Relaxed structures: Fm-3m Co2MnGe(110) on Pnma LaInO3(100)

2 cells of Co2MnGe(110) on 1 of LaInO3(100), with [001] along [001]; the film is strained by +2.6% and +1.0% in the plane and −2.0% along its normal. The learned potential PET-MAD placed the film on the substrate, for up to three pairs of terminations. DFT then relaxed up to 6 Å on each side of the interface, with the rest of the substrate held and the rest of the film rigid, and the same atoms of each slab alone.

The interface (24 Co, 12 Ge, 14 In, 14 La, 12 Mn and 42 O atoms), relaxed in r2SCAN+rVV10:
118
Lattice="5.7234 0 0 0 8.2268 0 0 0 44.8" pbc="T T F"
O 3.78 0.142 6.771
O 3.778 3.973 6.769
O 0.653 2.057 7.363
La 3.011 6.172 7.429
In 5.638 0.11 7.712
In 5.637 4.004 7.711
La 2.931 2.059 7.835
O 5.314 6.168 7.804
O 1.694 4.598 8.777
O 1.693 7.744 8.778
O 4.659 0.428 9.564
O 4.656 3.676 9.56
O 2.215 2.056 10.296
La 0.122 6.171 10.257
In 2.838 0.021 10.596
In 2.838 4.093 10.596
O 3.464 6.17 10.766
La 5.637 2.055 10.972
O 1.121 4.61 11.797
O 1.121 7.731 11.797
O 3.982 0.496 12.409
O 3.982 3.617 12.409
O 0.654 2.057 13.317
La 2.772 6.17 13.27
In 0 0 13.588
In 0 4.113 13.588
La 2.951 2.057 13.906
O 5.069 6.17 13.858
O 1.741 4.61 14.767
O 1.741 7.731 14.767
O 4.603 0.496 15.379
O 4.603 3.617 15.379
La 0.089 6.17 16.24
O 2.208 2.057 16.288
In 2.862 0 16.558
In 2.862 4.113 16.558
O 3.516 6.17 16.828
La 5.634 2.057 16.876
O 1.121 4.61 17.737
O 1.121 7.731 17.737
O 3.982 0.496 18.349
O 3.982 3.617 18.349
La 2.772 6.17 19.21
O 0.654 2.057 19.258
In 0 0 19.528
In 0 4.113 19.528
La 2.951 2.057 19.846
O 5.069 6.17 19.799
O 1.741 4.61 20.707
O 1.741 7.731 20.707
O 4.586 0.506 21.283
O 4.586 3.606 21.282
La 0.109 6.17 22.214
O 2.271 2.055 22.354
In 2.879 4.136 22.472
In 2.878 8.203 22.472
O 3.529 6.171 22.709
La 5.631 2.056 22.801
O 1.151 4.599 23.7
O 1.151 7.741 23.699
O 4.099 0.439 24.218
O 4.1 3.674 24.219
La 2.816 6.169 25.093
O 0.529 2.057 25.155
La 2.834 2.056 25.401
In 0.035 4.137 25.574
In 0.035 8.202 25.574
O 5.066 6.169 25.781
O 2.082 4.328 26.4
O 2.082 8.011 26.399
Co 4.39 6.167 28.067
Co 4.356 2.053 28.209
Mn 2.856 4.119 28.163
Co 1.437 6.166 28.175
Mn 2.856 8.215 28.162
Co 1.356 2.054 28.298
Ge 5.62 0.019 28.435
Ge 5.62 4.088 28.434
Ge 2.836 2.054 30.23
Co 1.418 4.115 30.244
Ge 2.843 6.167 30.189
Mn 5.689 6.167 30.205
Co 1.419 8.22 30.245
Mn 5.684 2.054 30.288
Co 4.196 4.112 30.272
Co 4.196 8.223 30.272
Co 1.398 2.052 32.249
Co 4.227 2.052 32.245
Ge 5.679 4.114 32.231
Co 1.394 6.166 32.221
Co 4.237 6.166 32.221
Ge 5.679 8.218 32.231
Mn 2.805 4.113 32.257
Mn 2.805 8.218 32.257
Ge 2.811 2.054 34.225
Mn 5.673 2.054 34.225
Co 1.38 4.111 34.225
Co 4.242 4.111 34.225
Ge 2.811 6.168 34.225
Mn 5.673 6.168 34.225
Co 1.38 8.224 34.225
Co 4.242 8.224 34.225
Co 1.38 2.054 36.19
Co 4.242 2.054 36.19
Mn 2.811 4.111 36.19
Ge 5.673 4.111 36.19
Co 1.38 6.168 36.19
Co 4.242 6.168 36.19
Mn 2.811 8.224 36.19
Ge 5.673 8.224 36.19
Ge 2.811 2.054 38.155
Mn 5.673 2.054 38.155
Co 1.38 4.111 38.155
Co 4.242 4.111 38.155
Ge 2.811 6.168 38.155
Mn 5.673 6.168 38.155
Co 1.38 8.224 38.155
Co 4.242 8.224 38.155

The strained slab of Fm-3m Co2MnGe(110) alone (24 Co, 12 Ge and 12 Mn atoms), relaxed in r2SCAN+rVV10:
48
Lattice="5.7234 0 0 0 8.2268 0 0 0 23.04" pbc="T T F"
Co 0.546 2.04 6.526
Co 3.536 2.04 6.526
Mn 2.041 4.097 6.543
Co 0.546 6.154 6.526
Co 3.536 6.154 6.526
Mn 2.041 8.211 6.543
Ge 4.903 4.097 6.592
Ge 4.903 8.21 6.592
Ge 2.041 2.04 8.5
Mn 4.903 2.04 8.542
Co 0.611 4.097 8.542
Co 3.471 4.097 8.542
Ge 2.041 6.154 8.5
Mn 4.903 6.154 8.542
Co 0.611 8.21 8.542
Co 3.471 8.21 8.542
Co 0.625 2.041 10.517
Co 3.457 2.041 10.517
Mn 2.041 4.097 10.523
Ge 4.903 4.097 10.518
Co 0.625 6.154 10.517
Co 3.457 6.154 10.517
Mn 2.041 8.21 10.523
Ge 4.903 8.211 10.518
Ge 2.041 2.04 12.502
Mn 4.903 2.04 12.502
Co 0.61 4.097 12.502
Co 3.472 4.097 12.502
Ge 2.041 6.154 12.502
Mn 4.903 6.154 12.502
Co 0.61 8.21 12.502
Co 3.472 8.21 12.502
Co 0.61 2.04 14.468
Co 3.472 2.04 14.468
Mn 2.041 4.097 14.468
Ge 4.903 4.097 14.468
Co 0.61 6.154 14.468
Co 3.472 6.154 14.468
Mn 2.041 8.21 14.468
Ge 4.903 8.21 14.468
Ge 2.041 2.04 16.433
Mn 4.903 2.04 16.433
Co 0.61 4.097 16.433
Co 3.472 4.097 16.433
Ge 2.041 6.154 16.433
Mn 4.903 6.154 16.433
Co 0.61 8.21 16.433
Co 3.472 8.21 16.433
